Relaxed structures from a DFT study of interstitial O near the interface of amorphous SiO2 on amorphous InGaZnO4

They can include metastable forms and reference structures, such as a clean host or a free molecule. Learned potentials proposed many of the starting structures, and made any amorphous part.

A periodic cell (Ga20In20O151Si35Zn20, charge +2), relaxed in HSE06:
246
Lattice="11 0 0 0 11 0 0 0 26.3236" pbc="T T T"
O 6.9 4.553 0.024
O 6.592 1.975 0.413
O 4.586 3.895 0.492
O 1.549 7.493 0.535
Zn 0.353 5.831 0.644
Ga 6.19 0.211 0.679
O 2.23 2.488 0.74
Zn 8.46 2.731 0.757
O 2.119 10.421 0.829
In 5.362 5.861 0.914
O 9.429 6.086 0.941
O 9.698 1.039 0.973
O 6.553 7.565 1.073
O 9.651 9.133 1.192
In 8.485 7.555 1.921
Zn 2.986 3.904 2
Ga 1.216 8.669 2.011
In 1.969 1.005 2.223
O 1.033 4.731 2.196
O 8.976 3.391 2.412
O 6.136 10.756 2.432
O 4.369 5.406 2.698
Zn 4.755 9.361 2.791
Ga 10.724 3.6 2.93
O 2.898 8.46 2.886
O 0.094 7.489 3.056
O 0.854 10.202 3.142
O 0.34 1.906 3.187
O 6.011 2.827 3.207
O 3.597 10.95 3.334
O 3.06 2.549 3.468
Zn 7.859 2.479 3.672
O 8.195 8.518 3.709
Ga 5.609 4.516 3.812
Zn 3.776 6.974 3.841
Zn 7.476 10.29 3.864
O 7.076 5.618 3.956
Zn 0.86 5.9 3.957
In 5.095 1.188 4.054
Ga 2.343 9.902 4.218
O 8.601 0.812 4.313
O 5.233 8.196 4.335
O 10.464 4.496 4.571
In 10.686 0.61 4.695
In 10.04 8.167 4.738
O 2.49 6.118 4.961
Zn 6.914 7.385 4.975
Ga 2.628 2.213 5.234
O 6.206 10.862 5.265
O 1.796 0.561 5.399
In 8.494 4.929 5.386
O 4.818 4.56 5.475
O 7.367 3.151 5.617
O 2.715 9.016 5.738
O 10.608 9.826 5.728
O 8.702 6.938 5.838
O 4.319 1.871 5.928
Zn 5.118 9.308 6.034
O 0.262 7.013 6.079
O 1.932 3.557 6.319
Ga 3.219 4.982 6.326
In 7.992 1.239 6.431
O 10.167 1.848 6.351
Zn 10.932 3.647 6.444
Ga 1.952 7.53 6.537
Ga 5.691 3.517 6.776
O 6.309 7.942 7.005
O 9.483 4.78 7.311
In 2.061 10.478 7.29
O 3.072 6.397 7.467
Ga 10.058 6.632 7.48
O 8.234 10.504 7.5
O 6.182 1.831 7.635
Zn 10.102 9.801 7.609
O 4.297 10.152 7.606
Ga 4.553 0.97 7.703
O 6.629 4.897 7.707
O 4.048 3.89 7.92
Ga 7.587 8.848 7.961
O 2.78 1.271 8.183
O 1.61 8.616 8.177
O 9.277 8.114 8.277
Zn 10.4 1.639 8.4
Zn 5.72 6.628 8.417
O 8.526 2.225 8.494
Ga 2.426 3.034 8.458
O 0.364 10.973 8.471
Ga 8.003 4.031 8.633
O 0.583 3.263 8.74
O 0.416 6.152 8.752
Ga 6.836 1.48 9.449
In 2.316 6.977 9.413
O 4.375 7.652 9.52
O 5.055 0.721 9.706
Ga 10.808 4.7 9.658
O 6.884 9.127 9.651
Zn 4.857 4.106 9.841
In 4.788 9.623 9.777
O 8.975 4.915 9.944
O 6.648 3.294 9.976
Zn 0.924 9.642 10.008
O 3.137 3.026 10.255
O 6.299 6.12 10.438
O 3.509 5.565 10.571
O 2.865 10.124 10.749
O 10.299 10.363 10.843
O 7.666 0.722 10.906
In 3.121 1.122 10.982
In 8.368 9.651 10.987
O 1.391 8.005 11.095
Ga 7.949 5.868 11.215
O 0.552 4.992 11.322
Ga 4.788 6.745 11.321
O 9.801 2.522 11.428
Zn 2.384 4.293 11.524
O 8.964 7.322 11.683
In 7.794 2.667 11.846
Ga 10.583 0.897 11.859
O 1.282 1.586 11.986
O 4.763 8.497 12.066
O 5.754 2.549 12.428
In 0.146 6.917 12.363
Zn 10.604 3.851 12.618
O 7.624 4.655 12.572
In 2.698 8.92 12.743
O 7.571 9.478 12.894
O 3.616 1.151 13.046
O 4.568 5.715 13.075
O 9.924 0.04 13.414
O 2.197 6.859 13.382
Si 5.111 1.518 13.546
O 2.46 4.167 13.453
O 10.234 5.507 13.642
Zn 8.517 7.883 13.59
Ga 5.747 9.175 13.561
O 5.923 0.134 13.681
O 10.412 8.388 13.701
Zn 7.911 0.189 13.835
O 1.368 10.147 13.752
In 5.991 4.288 13.866
Si 3.116 5.619 13.899
In 1.896 2.051 13.987
O 8.229 2.097 14
O 10.86 2.689 14.145
Si 10.839 9.879 14.152
O 6.63 7.733 14.43
O 4.064 9.213 14.512
O 5.116 2.584 14.749
Si 9.468 2.551 14.972
Si 9.759 5.449 15.186
O 8.653 6.642 15.407
O 9.079 4.027 15.519
O 6.371 5.277 15.544
O 3.417 5.631 15.483
Si 7.006 6.715 15.648
O 10.349 10.024 15.705
O 2.15 1.962 15.945
O 0.033 5.665 16.128
Si 4.033 9.666 16.086
O 9.712 1.545 16.203
O 5.345 10.593 16.258
O 7.866 10.787 16.409
O 2.717 10.466 16.537
Si 9.477 0.008 16.639
O 4.366 3.711 17.045
Si 3.569 5.097 17.009
Si 2.443 0.961 17.143
O 6.659 7.357 17.079
O 4.238 8.424 17.075
Si 6.483 0.177 17.217
O 6.269 1.772 17.374
O 2.072 4.927 17.619
Si 0.56 5.498 17.632
Si 4.921 2.502 17.935
Si 5.253 7.467 17.882
O 3.751 1.391 18.014
O 4.436 6.084 17.96
O 1.209 0.926 18.183
O 9.861 10.767 18.173
O 0.551 6.991 18.258
O 10.559 4.553 18.492
O 6.448 10.505 18.683
Si 10.867 0.713 19.028
O 10.031 2.076 19.271
O 5.705 8.066 19.325
O 5.308 3.068 19.404
O 2.57 8.134 19.571
Si 1.146 7.373 19.693
Si 10.283 3.583 19.753
Si 5.839 9.601 19.866
O 4.321 9.968 20.311
O 0.218 0.024 20.436
O 3.032 3.875 20.442
O 1.378 6.011 20.518
O 0.148 8.372 20.479
Si 4.619 3.801 20.645
O 0.564 3.527 20.716
O 9.059 4.112 20.705
O 5.092 5.34 20.818
Si 3.29 8.848 20.837
Si 1.726 4.549 21.077
O 6.711 9.818 21.201
Si 0.571 9.715 21.288
O 3.972 7.672 21.733
O 2.139 9.613 21.678
O 4.936 2.986 22.002
Si 4.902 6.39 22.021
Si 8.781 3.936 22.283
O 6.398 6.893 22.312
O 7.515 2.986 22.526
O 1.859 4.727 22.672
O 8.815 7.961 22.675
O 10.761 9.772 22.672
Si 6.685 10.348 22.74
O 6.042 0.82 22.918
Si 6.072 2.418 22.975
O 10.097 3.414 23.059
O 8.453 5.37 23.056
Si 7.747 6.854 23.128
O 8.265 10.52 23.124
O 4.299 5.576 23.317
Si 9.36 9.361 23.286
O 5.96 9.309 23.715
Si 2.854 5.06 23.875
O 5.735 2.941 24.483
Si 10.499 3.457 24.628
O 2.282 6.336 24.719
O 7.465 6.971 24.738
O 2.902 3.691 24.761
O 0.66 2.386 24.932
O 9.608 9.152 24.884
O 2.887 0.915 25.092
O 2.764 9.087 25.053
O 10.809 4.963 25.194
Si 2.204 2.378 25.441
O 9.059 3.194 25.37
In 8.66 5.389 25.505
In 6.019 8.484 25.532
Si 2.696 7.573 25.668
Si 3.096 10.481 25.858
Si 5.866 3.297 26.037
O 4.253 7.284 26.124
O 9.901 0.399 26.186
Si 9.107 9.847 26.224
O 7.504 10.131 26.214
O 4.71 10.339 26.285

A periodic cell (Ga40In40O301Si70Zn40, charge +1, net moment 1 μB), relaxed in HSE06:
491
Lattice="11 11 0 -11 11 0 0 0 26.3236" pbc="T T T"
O -4.049 4.496 0.041
Si -1.686 10.091 0.078
O -3.375 9.985 0.156
O -1.252 11.568 0.371
O -4.278 12.927 0.416
O 6.561 12.942 0.393
O 1.511 7.475 0.508
O -6.378 14.746 0.544
O 4.607 14.921 0.482
O 1.597 18.511 0.543
Zn 0.403 5.781 0.617
Zn -2.148 13.175 0.593
Zn 0.371 16.86 0.645
O 2.174 2.497 0.743
Ga -4.698 11.183 0.722
Ga 6.171 11.177 0.658
O 2.241 13.5 0.723
Zn -2.569 2.79 0.79
O -8.782 10.446 0.845
O 2.046 10.441 0.792
In 5.301 5.798 0.863
O -1.507 6.056 0.917
In -5.562 5.85 0.956
O -1.55 17.08 1.021
O -4.316 7.486 1.119
O 6.487 7.514 1.072
O 9.239 11.881 1.081
O -1 9.07 1.164
O -1.401 20.061 1.19
In -2.338 7.601 1.889
Ga 0.935 8.738 1.899
In -2.604 18.524 1.934
Zn 2.98 3.882 2.007
Zn 2.995 14.907 1.994
Ga 1.238 19.65 2.035
O 1.037 4.726 2.212
In -9.024 12.009 2.234
In 1.916 12.009 2.191
O -1.94 14.238 2.188
O 1.053 15.743 2.185
O 6.092 10.736 2.411
O -2.032 3.441 2.455
O -4.89 10.793 2.485
O 4.321 5.396 2.668
Zn 4.667 9.354 2.732
O 4.374 16.407 2.706
O 2.73 8.457 2.822
Zn -6.266 9.392 2.814
Ga -0.284 3.602 2.95
O -8.089 8.465 2.905
Ga -0.298 14.61 2.869
O -0.034 7.472 3.066
O -10.141 10.208 3.113
O 0.76 10.242 3.141
O 0.124 18.497 3.078
O 0.345 1.913 3.198
O -4.994 13.849 3.192
O 6.014 13.822 3.199
O 3.533 10.928 3.285
O 0.445 12.997 3.283
O -7.41 10.96 3.386
O 3.134 13.538 3.44
O -7.931 13.543 3.47
Zn -3.121 13.504 3.486
Zn 3.675 6.991 3.748
O -2.793 8.55 3.667
O 8.155 8.522 3.712
Zn 7.855 13.484 3.674
Ga -5.414 15.533 3.788
Ga 5.597 15.496 3.825
Zn 0.822 5.924 3.939
Zn -3.523 10.305 3.868
Zn 7.423 10.296 3.855
O -3.946 16.639 3.912
Zn 0.854 16.884 3.945
Zn 3.781 17.972 3.85
O -3.948 5.607 3.974
In 5.033 12.188 4.004
Ga 2.276 9.848 4.141
In -5.888 12.208 4.057
Ga -8.68 9.913 4.236
O -5.771 8.213 4.342
O 5.157 8.182 4.267
O 8.571 11.805 4.32
O -2.407 11.854 4.251
O -0.607 15.522 4.503
O -0.535 4.51 4.591
In -0.335 0.616 4.683
In -0.325 11.628 4.661
In -0.991 19.154 4.724
In -0.997 8.191 4.777
O 2.454 6.129 4.945
Zn -4.09 7.39 4.92
Zn 6.859 7.396 4.945
O 2.478 17.125 4.96
O 6.125 10.849 5.222
Ga -8.383 13.204 5.229
Ga 2.591 13.214 5.184
O -4.773 10.884 5.286
In -2.513 4.941 5.381
O -9.224 11.559 5.403
O 1.781 11.561 5.379
In -2.555 15.938 5.38
O -6.198 15.577 5.455
O 4.797 15.567 5.48
O -3.667 14.164 5.58
O 7.355 14.166 5.62
O -8.31 9.014 5.745
O 2.675 9.02 5.699
O -0.423 9.857 5.742
O -0.397 20.819 5.695
O -2.336 6.955 5.839
O -2.333 17.942 5.829
O -6.69 12.878 5.921
O 4.288 12.88 5.902
Zn -5.869 9.32 6.038
Zn 5.047 9.303 5.973
O 0.237 7.034 6.097
O 0.239 18.012 6.079
O -0.834 1.862 6.333
O 1.928 3.559 6.309
Ga 3.201 4.992 6.299
O -0.851 12.86 6.319
O 1.895 14.566 6.26
Ga 3.189 15.971 6.324
Zn -0.073 3.66 6.437
In -3.023 12.258 6.378
In 7.998 12.27 6.433
Zn -0.095 14.655 6.358
Ga 1.936 7.542 6.531
Ga 1.929 18.526 6.537
Ga -5.316 14.529 6.753
Ga 5.673 14.523 6.772
O -4.708 7.949 7.009
O 6.268 7.945 6.955
In 2.02 10.493 7.248
O -1.527 4.798 7.311
In -8.948 10.479 7.294
O -1.515 15.78 7.285
O 8.223 10.493 7.431
O 3.046 6.394 7.454
Ga -0.953 6.643 7.499
O -2.796 10.528 7.494
O 3.037 17.385 7.469
Ga -0.958 17.628 7.477
Zn -0.929 9.838 7.621
O 4.27 10.148 7.574
O -6.712 10.159 7.597
Ga 4.526 11.968 7.644
O -4.827 12.844 7.613
O 6.16 12.829 7.613
Zn -0.91 20.801 7.578
O -4.387 4.906 7.699
Ga -6.452 11.978 7.698
O -4.364 15.919 7.667
Ga 7.562 8.847 7.898
Ga -3.429 8.862 7.946
O -6.953 14.9 7.912
O 4.017 14.887 7.915
O 1.621 8.628 8.173
O -8.228 12.279 8.162
O 2.765 12.269 8.155
O 1.603 19.616 8.184
O -1.737 8.134 8.276
O -1.748 19.12 8.252
Zn -0.605 1.645 8.387
Zn -5.271 6.632 8.426
Zn 5.72 6.624 8.401
O -10.656 10.971 8.45
Zn -0.605 12.661 8.362
Ga 2.427 3.04 8.45
O 0.352 10.989 8.462
O -2.479 13.235 8.454
O 8.516 13.229 8.462
Ga 2.417 14.018 8.477
Ga -3.011 4.034 8.623
Ga -3.005 15.034 8.611
O 0.58 3.271 8.73
O 0.586 14.265 8.746
O 0.402 6.163 8.768
O 0.396 17.166 8.762
In 2.316 6.98 9.407
Ga -4.15 12.489 9.41
Ga 6.801 12.489 9.429
In 2.312 17.974 9.415
O -6.629 7.65 9.521
O 4.377 7.644 9.503
O -4.124 9.121 9.643
O 6.869 9.131 9.593
Ga -0.2 4.698 9.659
In 4.768 9.624 9.723
O -5.944 11.726 9.684
O 5.032 11.719 9.679
Ga -0.196 15.698 9.653
In -6.216 9.625 9.765
Zn -6.144 15.088 9.847
O -2.031 4.902 9.942
O -4.347 14.309 9.931
O 6.641 14.307 9.938
Zn 4.846 15.095 9.851
O -2.027 15.908 9.925
Zn 0.942 9.658 10.002
Zn 0.927 20.647 10.006
O -7.868 14.024 10.249
O 3.137 14.015 10.264
O -4.694 6.13 10.445
O -4.693 17.127 10.431
O 3.509 5.564 10.57
O 3.509 16.559 10.577
O -8.129 10.136 10.748
O 2.872 10.127 10.752
O 7.671 11.721 10.846
In -2.628 9.69 10.947
In 8.356 9.688 10.915
O -0.679 10.357 10.859
O 10.309 10.361 10.851
O -3.316 11.722 10.851
In -7.841 12.133 11.015
In 3.166 12.122 11.024
O 1.399 7.999 11.092
O 1.399 19.003 11.097
Ga -3.052 5.841 11.232
Ga -3.051 16.838 11.219
O 0.547 4.978 11.324
Ga -6.208 6.737 11.331
Ga 4.796 6.735 11.322
O 0.549 15.981 11.321
O -1.22 2.507 11.439
O -1.217 13.511 11.441
Zn 2.382 4.291 11.523
Zn 2.378 15.283 11.529
O -2.014 7.28 11.687
O -2.011 18.277 11.675
In -3.244 13.652 11.829
In 7.756 13.651 11.832
Ga -0.406 0.898 11.863
Ga -0.402 11.902 11.862
O 1.292 1.591 11.992
O 1.297 12.592 11.997
O -6.238 8.497 12.066
O 4.763 8.486 12.059
In 0.143 6.911 12.355
O -5.268 13.503 12.351
O 5.731 13.497 12.351
In 0.142 17.909 12.352
Zn -0.418 3.84 12.616
O -3.389 4.631 12.582
Zn -0.419 14.842 12.615
O -3.387 15.634 12.575
In -8.295 8.917 12.739
In 2.707 8.912 12.735
O -3.417 9.482 12.848
O 7.58 9.477 12.821
O 4.579 5.711 13.077
O -7.379 12.144 13.075
O 3.622 12.138 13.085
O 4.579 16.714 13.08
O 2.203 6.858 13.384
O -1.061 11.041 13.421
O 9.937 11.038 13.421
O 2.203 17.86 13.382
O 2.47 4.171 13.454
Ga -5.24 9.2 13.545
Ga 5.762 9.193 13.53
Si -5.867 12.547 13.545
Si 5.136 12.54 13.546
O 2.472 15.172 13.461
Zn -2.482 18.893 13.541
Zn -2.482 7.892 13.559
O -0.751 16.498 13.65
O -0.751 5.497 13.651
O -0.587 8.382 13.704
O -5.065 11.136 13.668
O 5.94 11.129 13.659
O -0.588 19.381 13.7
O -9.625 10.129 13.757
O 1.377 10.126 13.757
Zn -3.084 11.195 13.788
Zn 7.918 11.189 13.771
Si 3.13 5.622 13.896
In -5.023 15.232 13.892
In 5.974 15.228 13.896
Si 3.129 16.625 13.898
In 1.922 2.068 14
O -2.761 13.093 14.005
In 1.919 13.065 14.005
O 8.241 13.089 14.004
O -0.129 2.685 14.146
O -0.13 13.689 14.148
Si -0.154 9.873 14.152
Si -0.155 20.87 14.152
O -4.344 7.77 14.424
O 6.669 7.775 14.42
O -6.92 9.22 14.516
O 4.087 9.213 14.508
O 5.148 13.543 14.782
O -5.862 13.552 14.779
Si -1.52 2.542 14.972
Si -1.522 13.545 14.972
Si -1.238 5.446 15.19
Si -1.237 16.445 15.189
O -2.342 6.638 15.411
O -2.334 17.64 15.413
O -1.904 4.018 15.53
O -4.64 5.307 15.529
O 3.419 5.636 15.485
O -1.911 15.02 15.528
O -4.637 16.313 15.523
O 3.417 16.649 15.486
Si -3.99 6.731 15.633
Si -3.981 17.734 15.629
O -0.639 10.019 15.709
O -0.637 21.015 15.709
O -8.89 12.995 15.969
O 2.095 12.989 15.975
O 0.033 5.68 16.138
Si -6.948 9.687 16.083
Si 4.06 9.687 16.073
O 0.037 16.662 16.136
O -1.27 1.539 16.209
O -1.274 12.542 16.209
O -5.628 10.595 16.278
O 5.375 10.605 16.261
O -8.261 10.501 16.522
O 2.745 10.497 16.508
O -3.112 10.779 16.456
O 7.891 10.778 16.45
Si -1.503 11.006 16.647
Si 9.499 11.003 16.645
Si 3.586 5.118 17.014
Si 3.586 16.116 17.009
O -4.337 7.389 17.062
O 6.672 7.391 17.059
O -6.769 8.448 17.086
O 4.246 8.456 17.084
Si -8.539 11.989 17.142
Si 2.463 11.979 17.14
O -6.622 14.736 17.076
O 4.38 14.735 17.051
Si -4.497 11.187 17.24
Si 6.504 11.191 17.226
O -4.701 12.782 17.398
O 6.305 12.786 17.392
O 2.087 4.965 17.633
Si 0.567 5.509 17.637
O 2.091 15.946 17.628
Si 0.576 16.503 17.633
Si -5.738 7.491 17.872
Si 5.272 7.492 17.867
Si -6.053 13.517 17.938
Si 4.948 13.521 17.919
O 4.454 6.113 17.956
O -7.225 12.408 18.01
O 3.782 12.406 17.997
O 4.451 17.107 17.96
O -1.094 10.762 18.177
O 9.909 10.757 18.177
O -9.75 11.93 18.214
O 1.268 11.897 18.224
O 0.526 6.99 18.293
O 0.566 17.999 18.258
O -0.42 4.539 18.487
O -0.411 15.554 18.506
O -4.544 10.527 18.716
O 6.452 10.527 18.699
Si -0.1 0.711 19.036
Si -0.088 11.697 19.042
O -0.954 2.065 19.275
O -5.281 8.077 19.321
O 5.729 8.075 19.318
O -0.909 13.069 19.281
O -5.662 14.067 19.417
O 5.326 14.088 19.396
O 2.562 8.125 19.58
O 2.59 19.123 19.59
Si -0.686 3.572 19.749
Si 1.138 7.367 19.722
Si 1.152 18.386 19.693
Si -0.674 14.577 19.765
Si -5.145 9.603 19.887
Si 5.847 9.607 19.869
O -6.666 9.966 20.334
O 4.323 9.959 20.305
O 3.073 14.961 20.438
O 3.086 3.91 20.458
O 1.379 6.001 20.541
O 0.154 8.359 20.532
O -10.749 11.039 20.455
O 0.238 11.006 20.454
O 1.351 17.035 20.541
O 0.154 19.399 20.46
Si 4.657 14.831 20.64
O 0.613 3.5 20.689
O -1.897 4.118 20.704
O 0.613 14.538 20.725
Si -6.327 14.806 20.666
O -1.918 15.084 20.697
O 5.175 5.338 20.844
Si 3.301 8.835 20.837
O 5.186 16.35 20.835
Si -7.686 8.835 20.855
Si 1.753 4.538 21.08
Si 1.753 15.585 21.093
O -4.276 9.778 21.228
O 6.707 9.815 21.211
Si 0.59 9.71 21.328
Si 0.588 20.719 21.297
O -6.975 7.666 21.741
O 3.993 7.654 21.717
O -8.847 9.586 21.697
O 2.164 9.599 21.692
Si -6.019 6.401 22.038
Si 4.932 6.387 22.042
O -6.021 13.99 22.024
O 4.941 13.987 21.988
Si -2.189 3.959 22.283
O -4.527 6.922 22.329
Si -2.201 14.926 22.28
O 6.399 6.922 22.397
O -3.443 13.942 22.537
O 7.514 14.047 22.518
O 1.861 4.681 22.677
O -0.182 9.805 22.723
O 1.912 15.775 22.683
O -2.165 18.947 22.695
O -0.233 20.771 22.672
O -2.12 8.031 22.827
Si -4.254 10.344 22.758
Si 6.685 10.349 22.751
O -4.958 11.793 22.894
O 6.08 11.842 22.901
O -2.466 5.41 23.038
Si -4.892 13.391 22.998
Si 6.086 13.44 22.967
O -0.853 14.458 23.032
O -2.558 16.353 23.02
O -0.896 3.381 23.055
O 8.267 10.502 23.129
O -2.677 10.596 23.084
Si -3.187 6.889 23.172
Si -3.221 17.831 23.17
O 4.292 5.564 23.312
O 4.369 16.575 23.321
Si -1.629 20.352 23.299
Si -1.581 9.465 23.398
O 5.93 9.341 23.731
O -4.892 9.305 23.792
Si 2.846 5.059 23.876
Si 2.92 16.074 23.889
O -5.223 13.873 24.513
O 5.743 13.956 24.471
Si -0.467 3.408 24.622
Si -0.472 14.513 24.607
O 2.257 6.354 24.67
O 2.946 14.688 24.745
O 2.911 3.715 24.797
O -3.5 6.917 24.774
O 2.384 17.349 24.753
O -3.472 17.957 24.779
O 0.705 2.332 24.881
O 0.683 13.43 24.902
O -1.366 20.171 24.892
O 2.735 9.086 25.043
O -1.327 9.393 24.983
O -8.151 9.1 25.079
O -8.026 11.934 25.116
O 2.887 11.919 25.075
O -0.131 4.911 25.173
O -0.163 16.013 25.195
O -1.904 14.24 25.348
Si 2.232 2.373 25.448
O -1.891 3.162 25.392
Si 2.216 13.387 25.425
In -2.291 5.348 25.51
In 6.003 8.439 25.522
In -4.818 8.488 25.628
In -2.348 16.323 25.635
Si 2.656 7.572 25.655
Si 2.786 18.59 25.71
Si -7.802 10.495 25.881
Si 3.059 10.48 25.852
Si 5.873 14.283 26.035
O 4.217 7.253 26.092
Si -5.061 14.224 26.079
O -6.667 7.312 26.196
Si 9.066 9.803 26.237
O 7.448 10.037 26.195
O -6.19 10.343 26.297
O 4.663 10.317 26.3
O 9.703 11.415 26.272
O -4.175 15.595 26.293
